Relaxed structures: MgBr2 on MgPSe3

In the stack, the two sheets are strained by up to about 3% to share a cell.

The stack (Br38Mg33P14Se42), relaxed in r2SCAN+rVV10:
127
Lattice="16.7871 0 0 -8.3935 14.538 0 0 0 24.026" pbc="T T F"
Se 11.213 0.02 6.995
Se 14.793 0.664 6.999
Se 1.57 1.396 6.998
Se 5.22 2.094 6.992
Se 8.8 2.744 6.992
Se 12.365 3.474 6.994
Se -0.781 4.166 6.995
Se 2.804 4.817 6.996
Se 6.369 5.547 6.997
Se 10.012 6.248 6.995
Se -3.194 6.892 6.987
Se 0.377 7.623 6.987
Se 4.021 8.326 6.989
Se 7.595 8.971 6.994
Se 11.161 9.701 6.995
Se -1.98 10.399 6.986
Se 1.602 11.051 6.988
Se 5.176 11.779 6.991
Se 8.814 12.481 6.996
Se -4.396 13.131 6.989
Se -0.828 13.858 6.985
P 7.199 1.385 7.605
P 1.197 3.464 7.609
P 11.989 5.541 7.609
P 5.993 7.612 7.612
P -0.001 9.691 7.594
P -5.995 11.77 7.604
P 4.795 13.843 7.607
Mg 3.595 0.712 8.681
Mg 14.376 2.755 8.689
Mg 8.394 4.846 8.678
Mg -1.193 6.228 8.742
Mg 2.411 6.935 8.675
Mg -3.597 8.979 8.673
Mg 3.602 10.387 8.738
Mg 7.212 11.073 8.684
Mg -2.402 12.465 8.734
Mg 1.182 13.158 8.673
Mg 0 0 8.769
Mg 10.804 2.091 8.757
Mg 4.8 4.135 8.759
Mg 9.574 8.311 8.757
P 7.202 1.382 9.823
P 1.195 3.466 9.829
P 11.991 5.543 9.828
P 5.99 7.613 9.832
P -0.003 9.69 9.807
P -5.991 11.774 9.822
P 4.795 13.838 9.827
Se 5.599 0.029 10.434
Se 9.183 0.67 10.425
Se 3.175 2.758 10.449
Se 6.831 3.448 10.446
Se 10.388 4.187 10.447
Se 13.965 4.833 10.445
Se 0.819 5.532 10.435
Se 4.387 6.251 10.441
Se 7.967 6.904 10.45
Se 11.608 7.614 10.431
Se -1.611 8.336 10.418
Se 1.97 8.978 10.427
Se 5.619 9.679 10.444
Se -4.013 11.065 10.421
Se -0.376 11.757 10.416
Se 3.191 12.476 10.425
Se 6.772 13.13 10.446
Se -6.36 13.843 10.44
Se 12.815 1.365 10.454
Se -0.406 2.107 10.452
Se 9.193 10.419 10.45
Br 14.886 0.425 14.013
Br 8.246 1.197 14.029
Br 1.634 1.952 14.018
Br 11.795 2.722 14.016
Br 5.167 3.482 14.019
Br -1.45 4.252 14.02
Br 8.697 5.012 14.017
Br 2.089 5.787 14.027
Br 12.249 6.536 14.022
Br 5.614 7.318 14.019
Br -1.007 8.074 14.041
Br 9.146 8.835 14.02
Br 2.526 9.615 14.039
Br -4.11 10.357 14.042
Br 6.055 11.147 14.021
Br -0.577 11.907 14.048
Br -7.206 12.662 14.025
Br 2.958 13.446 14.034
Br -3.678 14.189 14.033
Mg 0.299 0.177 15.516
Mg 10.464 0.94 15.521
Mg 3.848 1.698 15.52
Mg 14.009 2.457 15.508
Mg 7.379 3.227 15.531
Mg 0.758 4.001 15.506
Mg 10.916 4.766 15.502
Mg 4.295 5.514 15.521
Mg -2.339 6.291 15.53
Mg 7.812 7.056 15.501
Mg 1.182 7.825 15.533
Mg 11.358 8.572 15.523
Mg 4.738 9.363 15.526
Mg -1.904 10.116 15.526
Mg 8.267 10.888 15.521
Mg 1.647 11.644 15.521
Mg -4.996 12.415 15.536
Mg 5.171 13.177 15.529
Mg -1.456 13.949 15.526
Br 12.681 0.682 17.017
Br 6.051 1.445 17.022
Br -0.573 2.212 17.012
Br 9.591 2.978 17.015
Br 2.96 3.738 17.015
Br 13.123 4.5 17.012
Br 6.496 5.27 17.016
Br -0.132 6.034 17.021
Br 10.026 6.798 17.011
Br 3.405 7.567 17.011
Br -3.224 8.327 17.022
Br 6.94 9.099 17.014
Br 0.309 9.865 17.022
Br 10.469 10.624 17.019
Br 3.848 11.395 17.023
Br -2.784 12.159 17.022
Br 7.378 12.926 17.018
Br 0.753 13.69 17.018
Br -5.881 14.457 17.017
